Relaxed surfaces of TeO2 (P212121)

Miller indices refer to the conventional cell with roughly a = 5.0 Å, b = 8.7 Å, c = 4.4 Å. A slab's termination, or an adsorbate's site, needn't be the most stable one. Unless it was free, the lattice is the bulk crystal's, which may come from another functional.

A (110) slab (16 O and 8 Te atoms), relaxed in r2SCAN:
24
Lattice="4.4329 0 0 0 10.0504 0 0 0 21.2613" pbc="T T F"
O 2.917 6.046 7.288
O 3.593 1.526 7.445
Te 2.835 4.202 7.386
Te 1.664 7.909 7.869
O 1.018 4.078 7.987
O 3.42 8.613 7.984
O 1.194 9.747 8.513
Te 3.846 0.441 8.863
O 3.247 4.027 9.277
O 1.46 7.139 9.569
O 0.812 1.955 9.879
Te 0.581 3.759 10.053
Te 2.797 6.911 11.208
O 3.028 8.715 11.382
O 3.676 3.531 11.692
O 1.031 6.643 11.984
Te 1.629 0.178 12.399
O 3.41 0.922 12.748
O 1.203 2.056 13.277
O 3.235 6.591 13.275
Te 3.88 2.76 13.392
O 1.377 9.144 13.817
Te 0.619 6.467 13.875
O 0.701 4.624 13.973

A (110) slab with OH added as an adsorbate (1 H, 33 O and 16 Te atoms, net moment 1 μB), relaxed in r2SCAN with the first 24 atoms held:
50
Lattice="8.8658 0 0 0 10.0504 0 0 0 21.2613" pbc="T T F"
O 2.917 6.046 6.038
O 7.35 6.046 6.038
Te 2.835 4.202 6.136
Te 7.268 4.202 6.136
O 3.593 1.526 6.195
O 8.026 1.526 6.195
Te 1.664 7.909 6.619
Te 6.097 7.909 6.619
O 1.018 4.078 6.737
O 5.451 4.078 6.737
O 3.42 8.613 6.734
O 7.852 8.613 6.734
O 1.194 9.747 7.263
O 5.627 9.747 7.263
Te 3.846 0.441 7.613
Te 8.279 0.441 7.613
O 3.247 4.027 8.027
O 7.68 4.027 8.027
O 1.46 7.139 8.319
O 5.893 7.139 8.319
O 0.812 1.955 8.629
O 5.245 1.955 8.629
Te 0.581 3.759 8.803
Te 5.014 3.759 8.803
Te 7.232 6.866 9.944
Te 2.588 6.934 10.132
O 7.496 8.674 10.163
O 2.725 8.812 10.253
O 8.08 3.512 10.44
O 3.688 3.561 10.443
O 5.43 6.687 10.684
O 0.89 6.612 10.831
Te 6.163 0.128 11.093
Te 1.723 0.232 11.375
O 7.921 0.872 11.483
O 3.467 0.969 11.495
O 1.226 2.129 11.985
O 5.716 2.082 11.955
O 7.494 6.458 11.991
Te 8.293 2.783 12.15
O 3.265 6.678 12.092
Te 4.02 2.884 12.159
O 5.843 9.121 12.527
O 5.157 4.617 12.617
Te 5.11 6.505 12.585
O 0.596 4.51 12.732
O 1.44 9.349 12.881
Te 0.28 6.323 12.962
O 7.951 5.958 14.519
H 8.053 6.644 15.189

A (110) slab (32 O and 16 Te atoms), relaxed in r2SCAN with the first 24 atoms held:
48
Lattice="8.8658 0 0 0 10.0504 0 0 0 21.2613" pbc="T T F"
O 2.917 6.046 6.038
O 7.35 6.046 6.038
Te 2.835 4.202 6.136
Te 7.268 4.202 6.136
O 3.593 1.526 6.195
O 8.026 1.526 6.195
Te 1.664 7.909 6.619
Te 6.097 7.909 6.619
O 1.018 4.078 6.737
O 5.451 4.078 6.737
O 3.42 8.613 6.734
O 7.852 8.613 6.734
O 1.194 9.747 7.263
O 5.627 9.747 7.263
Te 3.846 0.441 7.613
Te 8.279 0.441 7.613
O 3.247 4.027 8.027
O 7.68 4.027 8.027
O 1.46 7.139 8.319
O 5.893 7.139 8.319
O 0.812 1.955 8.629
O 5.245 1.955 8.629
Te 0.581 3.759 8.803
Te 5.014 3.759 8.803
Te 2.796 6.906 9.954
Te 7.23 6.905 9.959
O 3.031 8.71 10.13
O 7.465 8.709 10.135
O 3.677 3.535 10.441
O 8.112 3.531 10.442
O 1.03 6.641 10.732
O 5.462 6.639 10.733
Te 1.634 0.172 11.146
Te 6.066 0.173 11.142
O 3.413 0.921 11.486
O 7.846 0.918 11.494
O 1.207 2.054 12.021
O 5.64 2.058 12.013
O 3.232 6.586 12.022
O 7.668 6.583 12.022
Te 3.883 2.756 12.137
Te 8.316 2.756 12.139
Te 0.62 6.465 12.623
Te 5.048 6.466 12.624
O 1.387 9.142 12.568
O 5.808 9.145 12.564
O 0.704 4.621 12.725
O 5.132 4.623 12.728

A (110) slab (32 O and 16 Te atoms), relaxed in HSE06+D4 with the first 24 atoms held:
48
Lattice="8.8658 0 0 0 10.0504 0 0 0 21.2613" pbc="T T F"
O 2.917 6.046 6.038
O 7.35 6.046 6.038
Te 2.835 4.202 6.136
Te 7.268 4.202 6.136
O 3.593 1.526 6.195
O 8.026 1.526 6.195
Te 1.664 7.909 6.619
Te 6.097 7.909 6.619
O 1.018 4.078 6.737
O 5.451 4.078 6.737
O 3.42 8.613 6.734
O 7.852 8.613 6.734
O 1.194 9.747 7.263
O 5.627 9.747 7.263
Te 3.846 0.441 7.613
Te 8.279 0.441 7.613
O 3.247 4.027 8.027
O 7.68 4.027 8.027
O 1.46 7.139 8.319
O 5.893 7.139 8.319
O 0.812 1.955 8.629
O 5.245 1.955 8.629
Te 0.581 3.759 8.803
Te 5.014 3.759 8.803
Te 2.798 6.899 9.918
Te 7.231 6.899 9.918
O 3.017 8.695 10.094
O 7.45 8.695 10.094
O 3.703 3.52 10.418
O 8.136 3.52 10.418
O 1.048 6.598 10.69
O 5.481 6.598 10.69
Te 1.656 0.164 11.084
Te 6.089 0.164 11.084
O 3.424 0.912 11.426
O 7.857 0.912 11.426
O 1.218 2.031 11.966
O 5.651 2.031 11.966
O 3.246 6.581 11.959
O 7.679 6.581 11.959
Te 3.905 2.72 12.092
Te 8.338 2.72 12.092
O 1.391 9.134 12.488
O 5.823 9.134 12.488
Te 0.614 6.44 12.557
Te 5.047 6.44 12.557
O 0.673 4.608 12.677
O 5.106 4.608 12.677

A (110) slab with OH added as an adsorbate (1 H, 33 O and 16 Te atoms, net moment 1 μB), relaxed in HSE06+D4 with the first 24 atoms held:
50
Lattice="8.8658 0 0 0 10.0504 0 0 0 21.2613" pbc="T T F"
O 2.917 6.046 6.038
O 7.35 6.046 6.038
Te 2.835 4.202 6.136
Te 7.268 4.202 6.136
O 3.593 1.526 6.195
O 8.026 1.526 6.195
Te 1.664 7.909 6.619
Te 6.097 7.909 6.619
O 1.018 4.078 6.737
O 5.451 4.078 6.737
O 3.42 8.613 6.734
O 7.852 8.613 6.734
O 1.194 9.747 7.263
O 5.627 9.747 7.263
Te 3.846 0.441 7.613
Te 8.279 0.441 7.613
O 3.247 4.027 8.027
O 7.68 4.027 8.027
O 1.46 7.139 8.319
O 5.893 7.139 8.319
O 0.812 1.955 8.629
O 5.245 1.955 8.629
Te 0.581 3.759 8.803
Te 5.014 3.759 8.803
Te 7.232 6.85 9.913
Te 2.585 6.934 10.083
O 7.483 8.654 10.126
O 2.689 8.808 10.215
O 8.093 3.497 10.408
O 3.707 3.555 10.42
O 5.447 6.63 10.644
O 0.909 6.57 10.783
Te 6.19 0.113 11.022
Te 1.748 0.223 11.329
O 7.931 0.858 11.401
O 3.471 0.958 11.416
O 1.234 2.098 11.909
O 5.728 2.068 11.887
O 7.511 6.449 11.931
O 3.276 6.692 12.036
Te 8.308 2.743 12.093
Te 4.046 2.858 12.114
O 5.849 9.111 12.442
Te 5.097 6.485 12.524
O 5.11 4.607 12.593
O 0.579 4.472 12.66
O 1.446 9.351 12.826
Te 0.29 6.282 12.885
O 7.978 5.942 14.445
H 8.071 6.641 15.098
